Relaxed structures: Cmcm CrB(010) on Ccce AuSn4(010)

5 cells of CrB(010) on 1 of AuSn4(010), with [10-2] along [001]; the film is strained by +0.7% and +0.4% in the plane and −0.1% along its normal. The learned potential PET-MAD placed the film on the substrate, for up to three pairs of terminations. DFT then relaxed up to 6 Å on each side of the interface, with the rest of the substrate held and the rest of the film rigid, and the same atoms of each slab alone.

The interface (4 Au, 30 B, 30 Cr and 16 Sn atoms), relaxed in r2SCAN+rVV10:
80
Lattice="6.5157 0 0 0 6.5326 0 0 0 34.56" pbc="T T F"
Au 6.513 6.525 6.731
Sn 4.656 1.823 7.117
Sn 1.854 4.697 7.112
Sn 1.807 1.851 7.172
Sn 4.698 4.671 7.176
Sn 1.076 1.083 9.977
Sn 4.334 2.194 10.008
Sn 2.18 4.349 10.009
Sn 5.443 5.458 9.979
Au 3.258 0 11.531
Au 0 3.266 11.531
Sn 5.503 1.07 13.013
Sn 2.199 2.226 13.048
Sn 1.09 5.489 13.056
Sn 4.337 4.337 13.163
Sn 3.239 0.141 15.917
Sn 5.771 1.734 15.955
Sn 2.054 2.899 15.985
Au 4.537 4.224 15.961
Sn 0.502 5.482 15.993
Cr 1.252 0.945 17.956
Cr 3.868 2.244 17.983
Cr 6.476 3.558 17.986
Cr 2.55 4.856 17.985
Cr 5.174 6.177 17.986
B 3.212 0.29 18.559
B 5.821 1.593 18.579
B 1.907 2.9 18.584
B 4.515 4.21 18.565
B 0.609 5.517 18.588
B 4.515 0.94 19.56
B 0.608 2.244 19.563
B 3.214 3.556 19.565
B 5.817 4.86 19.566
B 1.911 6.173 19.557
Cr 6.469 0.289 20.212
Cr 2.564 1.593 20.206
Cr 5.166 2.903 20.21
Cr 1.258 4.207 20.212
Cr 3.865 5.514 20.209
Cr 4.516 0.941 21.821
Cr 0.606 2.248 21.822
Cr 3.213 3.554 21.821
Cr 5.819 4.861 21.821
Cr 1.911 6.168 21.821
B 6.471 0.288 22.447
B 2.562 1.595 22.447
B 5.168 2.901 22.447
B 1.258 4.208 22.447
B 3.865 5.514 22.447
B 1.258 0.941 23.462
B 3.864 2.248 23.462
B 6.471 3.554 23.462
B 2.561 4.861 23.462
B 5.167 6.167 23.462
Cr 3.213 0.287 24.081
Cr 5.819 1.594 24.081
Cr 1.91 2.9 24.081
Cr 4.516 4.207 24.081
Cr 0.607 5.513 24.081
Cr 1.259 0.94 25.685
Cr 3.866 2.247 25.685
Cr 6.472 3.553 25.685
Cr 2.563 4.86 25.685
Cr 5.169 6.166 25.685
B 3.213 0.289 26.325
B 5.819 1.595 26.325
B 1.91 2.902 26.325
B 4.516 4.208 26.325
B 0.607 5.515 26.325
B 4.516 0.943 27.409
B 0.606 2.249 27.409
B 3.212 3.556 27.409
B 5.819 4.862 27.409
B 1.909 6.169 27.409
Cr 6.47 0.289 27.834
Cr 2.56 1.596 27.834
Cr 5.166 2.902 27.834
Cr 1.257 4.209 27.834
Cr 3.863 5.515 27.834

The strained slab of Cmcm CrB(010) alone (30 B and 30 Cr atoms), relaxed in r2SCAN+rVV10:
60
Lattice="6.5157 0 0 0 6.5326 0 0 0 23.04" pbc="T T F"
Cr 1.256 0.932 6.642
Cr 3.862 2.238 6.642
Cr 6.468 3.545 6.642
Cr 2.559 4.851 6.642
Cr 5.165 6.158 6.642
B 3.211 0.279 7.047
B 5.817 1.585 7.047
B 1.907 2.892 7.047
B 4.514 4.198 7.047
B 0.604 5.505 7.047
B 4.514 0.932 8.123
B 0.604 2.238 8.123
B 3.211 3.545 8.123
B 5.817 4.851 8.123
B 1.907 6.158 8.123
Cr 6.468 0.279 8.784
Cr 2.559 1.585 8.784
Cr 5.165 2.892 8.784
Cr 1.256 4.198 8.784
Cr 3.862 5.505 8.784
Cr 4.514 0.932 10.39
Cr 0.604 2.238 10.39
Cr 3.211 3.545 10.39
Cr 5.817 4.851 10.39
Cr 1.907 6.158 10.39
B 6.469 0.279 11.014
B 2.559 1.585 11.014
B 5.165 2.892 11.014
B 1.256 4.198 11.014
B 3.862 5.505 11.014
B 1.256 0.932 12.03
B 3.862 2.238 12.03
B 6.468 3.545 12.03
B 2.559 4.851 12.03
B 5.165 6.158 12.03
Cr 3.211 0.278 12.649
Cr 5.817 1.584 12.649
Cr 1.907 2.891 12.649
Cr 4.514 4.197 12.649
Cr 0.604 5.504 12.649
Cr 1.257 0.931 14.252
Cr 3.863 2.237 14.252
Cr 6.469 3.544 14.252
Cr 2.56 4.85 14.252
Cr 5.166 6.157 14.252
B 3.21 0.279 14.893
B 5.817 1.586 14.893
B 1.907 2.892 14.893
B 4.514 4.199 14.893
B 0.604 5.505 14.893
B 4.513 0.933 15.976
B 0.604 2.24 15.976
B 3.21 3.546 15.976
B 5.816 4.853 15.976
B 1.907 6.159 15.976
Cr 6.467 0.28 16.402
Cr 2.558 1.586 16.402
Cr 5.164 2.893 16.402
Cr 1.254 4.199 16.402
Cr 3.861 5.505 16.402

The interface (4 Au, 30 B, 30 Cr and 16 Sn atoms), relaxed in r2SCAN+rVV10:
80
Lattice="6.5157 0 0 0 6.5326 0 0 0 35.84" pbc="T T F"
Au 6.513 6.525 7.127
Sn 4.656 1.823 7.513
Sn 1.854 4.697 7.508
Sn 1.807 1.851 7.568
Sn 4.698 4.671 7.573
Sn 1.076 1.083 10.373
Sn 4.334 2.194 10.404
Sn 2.18 4.349 10.405
Sn 5.443 5.458 10.375
Au 3.258 0 11.928
Au 0 3.266 11.928
Sn 5.455 1.102 13.402
Sn 1.098 5.464 13.391
Sn 2.174 2.179 13.484
Sn 4.317 4.346 13.648
Sn 5.664 0.469 16.412
Sn 3.12 2.01 16.414
Sn 0.329 3.225 16.394
Au 4.38 4.523 16.431
Sn 1.899 5.777 16.378
B 4.383 1.245 18.437
B 1.767 2.552 18.422
B 5.663 3.872 18.428
B 3.104 5.154 18.419
B 0.48 6.472 18.448
Cr 2.425 0.591 18.866
Cr 6.337 1.906 18.869
Cr 3.722 3.196 18.888
Cr 1.127 4.516 18.856
Cr 5.041 5.827 18.886
Cr 4.381 1.246 20.558
Cr 1.774 2.555 20.552
Cr 5.69 3.858 20.56
Cr 3.075 5.172 20.559
Cr 0.473 6.471 20.564
B 2.427 0.596 21.145
B 6.336 1.899 21.143
B 3.731 3.207 21.145
B 1.125 4.514 21.143
B 5.034 5.819 21.147
B 1.124 1.248 22.169
B 5.034 2.554 22.168
B 2.427 3.86 22.166
B 6.337 5.165 22.17
B 3.73 6.473 22.169
Cr 5.685 0.594 22.794
Cr 3.079 1.901 22.793
Cr 0.474 3.206 22.792
Cr 4.381 4.513 22.793
Cr 1.776 5.82 22.794
Cr 1.124 1.247 24.415
Cr 5.034 2.554 24.415
Cr 2.427 3.861 24.415
Cr 6.337 5.167 24.415
Cr 3.73 6.473 24.415
B 5.685 0.594 25.028
B 3.079 1.9 25.028
B 0.472 3.207 25.028
B 4.382 4.513 25.028
B 1.775 5.82 25.028
B 4.381 1.246 26.087
B 1.775 2.553 26.087
B 5.685 3.859 26.087
B 3.078 5.166 26.087
B 0.472 6.472 26.087
Cr 2.427 0.593 26.633
Cr 6.336 1.899 26.633
Cr 3.73 3.206 26.633
Cr 1.124 4.512 26.633
Cr 5.033 5.819 26.633
Cr 4.383 1.248 28.36
Cr 1.777 2.554 28.36
Cr 5.686 3.861 28.36
Cr 3.08 5.167 28.36
Cr 0.474 6.474 28.36
B 2.429 0.593 28.706
B 6.339 1.9 28.706
B 3.732 3.206 28.706
B 1.126 4.513 28.706
B 5.036 5.819 28.706

The strained slab of Cmcm CrB(010) alone (30 B and 30 Cr atoms), relaxed in r2SCAN+rVV10:
60
Lattice="6.5157 0 0 0 6.5326 0 0 0 24" pbc="T T F"
B 4.383 1.252 6.845
B 1.777 2.559 6.845
B 5.686 3.865 6.845
B 3.08 5.172 6.845
B 0.473 6.478 6.845
Cr 2.428 0.599 7.263
Cr 6.338 1.906 7.263
Cr 3.731 3.212 7.263
Cr 1.125 4.519 7.263
Cr 5.035 5.825 7.263
Cr 4.383 1.252 8.947
Cr 1.776 2.559 8.948
Cr 5.686 3.865 8.948
Cr 3.079 5.171 8.948
Cr 0.473 6.478 8.948
B 2.428 0.599 9.538
B 6.337 1.905 9.538
B 3.731 3.212 9.538
B 1.125 4.518 9.538
B 5.034 5.825 9.538
B 1.125 1.252 10.565
B 5.034 2.559 10.565
B 2.428 3.865 10.565
B 6.337 5.172 10.565
B 3.731 6.478 10.565
Cr 5.686 0.599 11.187
Cr 3.08 1.905 11.187
Cr 0.473 3.212 11.187
Cr 4.383 4.518 11.187
Cr 1.776 5.825 11.187
Cr 1.125 1.252 12.809
Cr 5.034 2.559 12.809
Cr 2.428 3.865 12.809
Cr 6.338 5.172 12.809
Cr 3.731 6.478 12.809
B 5.686 0.599 13.422
B 3.079 1.905 13.422
B 0.473 3.212 13.422
B 4.383 4.518 13.422
B 1.776 5.825 13.422
B 4.382 1.251 14.481
B 1.776 2.558 14.481
B 5.686 3.864 14.481
B 3.079 5.171 14.481
B 0.473 6.477 14.481
Cr 2.428 0.598 15.027
Cr 6.337 1.904 15.027
Cr 3.731 3.211 15.027
Cr 1.125 4.517 15.027
Cr 5.034 5.824 15.027
Cr 4.384 1.253 16.754
Cr 1.778 2.559 16.754
Cr 5.687 3.865 16.754
Cr 3.081 5.172 16.754
Cr 0.475 6.479 16.754
B 2.43 0.598 17.099
B 6.34 1.905 17.099
B 3.733 3.211 17.099
B 1.127 4.518 17.099
B 5.036 5.824 17.099
